Relaxed surfaces of ScTe2 (P-3m1)

Miller indices refer to the conventional cell with roughly a = 3.9 Å, c = 6.9 Å. A slab's termination, or an adsorbate's site, needn't be the most stable one. Unless it was free, the lattice is the bulk crystal's, which may come from another functional.

A (0001) slab (2 Sc and 4 Te atoms), relaxed in r2SCAN+rVV10:
6
Lattice="3.9962 0 0 -1.9981 3.4608 0 0 0 24.9285" pbc="T T F"
Te 1.998 1.154 7.464
Sc 0 0 9.189
Te 0 2.307 10.965
Te 1.998 1.154 13.963
Sc 0 0 15.74
Te 0 2.307 17.464
